Relaxed structures: InAs/In0.125Al0.75Ga0.125As0.375Sb0.625 on InP(001)

Each layer is strained to the substrate's lattice, and an alloy is one quasirandom cell.

Bulk In0.125Al0.75Ga0.125As0.375Sb0.625, strained in its (001) plane (12 Al, 6 As, 2 Ga, 2 In and 10 Sb atoms), relaxed in r2SCAN+rVV10:
32
Lattice="8.3226 0 0 0 8.3226 0 0 0 12.2953" pbc="T T T"
Ga 4.093 0.08 0.826
Al 4.073 4.069 0.827
Al 0.121 4.175 0.943
Ga 0.099 8.31 0.928
Sb 6.23 4.138 2.343
As 2.127 0.028 2.358
Sb 6.221 0.018 2.372
As 2.123 4.13 2.36
Al 2.165 6.233 3.711
Al 2.087 2.087 3.806
Al 6.13 6.222 3.885
Al 6.257 2.097 3.975
As 4.133 2.165 5.228
As 4.112 6.148 5.223
As 0.041 2.086 5.296
Sb 0.017 6.248 5.31
Al 4.157 4.16 6.681
In 4.166 8.313 6.709
Al 8.305 0.125 6.792
Al 8.311 4.048 6.8
Sb 2.112 4.204 8.31
Sb 6.194 4.117 8.399
Sb 2.016 8.284 8.392
Sb 6.289 0.052 8.49
Al 2.07 6.225 9.962
Al 6.257 6.225 10.006
In 2.173 2.102 10.078
Al 6.119 2.103 10.143
Sb 0.036 6.232 11.612
Sb 4.133 6.244 11.584
As 4.207 2.083 11.69
Sb 8.267 2.089 11.686

A superlattice of the two layers (18 Al, 35 As, 4 Ga, 26 In and 13 Sb atoms), relaxed in r2SCAN:
96
Lattice="8.3226 0 0 0 8.3226 0 0 0 37.3636" pbc="T T T"
In 4.131 0.013 0.664
In 0.037 0.075 0.726
In 0.037 4.086 0.717
In 4.13 4.145 0.655
As 6.228 4.144 2.244
As 2.102 0.019 2.318
As 6.228 0.016 2.251
As 2.101 4.141 2.312
In 6.245 6.24 3.836
In 2.103 2.081 3.919
In 6.223 2.082 3.87
In 2.084 6.24 3.879
As 4.176 2.081 5.501
As 8.312 2.081 5.462
As 4.175 6.241 5.457
As 8.314 6.241 5.454
In 4.166 4.173 7.071
In 8.322 4.163 7.056
In 4.166 8.311 7.071
In 8.321 8.321 7.056
As 2.078 4.164 8.657
As 6.248 4.164 8.655
As 2.078 8.32 8.658
As 6.248 8.32 8.656
In 6.245 2.082 10.243
In 6.245 6.241 10.246
In 2.081 2.081 10.255
In 2.08 6.241 10.258
As 4.172 2.084 11.842
As 8.315 2.083 11.846
As 4.171 6.239 11.843
As 8.314 6.24 11.843
In 4.182 0 13.432
In 4.179 4.161 13.444
In 8.306 4.165 13.442
In 8.304 8.319 13.433
As 2.08 4.169 15.004
As 2.082 8.315 14.985
As 6.245 4.167 15.073
As 6.243 8.317 15.062
In 2.065 2.07 16.558
In 2.088 6.253 16.587
In 6.251 2.075 16.663
In 6.237 6.249 16.684
As 0.051 2.069 18.233
As 4.105 2.081 18.198
As 0.052 6.253 18.24
As 4.112 6.25 18.255
Ga 0.104 0.001 19.63
Ga 4.061 0.034 19.6
Al 4.045 4.138 19.577
Al 0.122 4.158 19.574
Sb 6.249 4.129 21.034
As 2.096 0.016 21.12
Sb 6.228 0.024 21.094
As 2.079 4.142 21.084
Al 2.074 2.097 22.544
Al 2.135 6.224 22.469
Al 6.149 6.211 22.6
Al 6.253 2.106 22.702
As 4.121 6.145 23.948
As 0.031 2.089 24.049
As 4.129 2.167 23.971
Sb 0.002 6.245 24.083
Al 4.159 4.164 25.432
In 4.168 8.308 25.465
Al 8.301 0.129 25.56
Al 8.307 4.043 25.57
Sb 2.115 4.204 27.078
Sb 6.19 4.116 27.171
Sb 2.015 8.285 27.167
Sb 6.288 0.053 27.268
Al 2.068 6.221 28.747
Al 6.262 6.222 28.788
In 2.171 2.108 28.868
Al 6.124 2.107 28.93
Sb 0.036 6.218 30.415
Sb 4.138 6.239 30.371
As 4.214 2.087 30.481
Sb 8.266 2.103 30.498
Ga 4.105 0.079 31.915
Al 4.086 4.068 31.928
Ga 0.098 8.306 32.023
Al 0.114 4.179 32.087
As 2.137 0.029 33.444
Sb 6.222 0.013 33.485
As 2.15 4.127 33.48
Sb 6.209 4.142 33.505
Al 2.207 6.249 34.816
Al 2.104 2.07 34.928
Al 6.093 6.242 35.05
Al 6.255 2.075 35.124
As 0.064 2.076 36.386
As 4.128 2.073 36.392
Sb 0.049 6.247 36.358
As 4.084 6.245 36.422
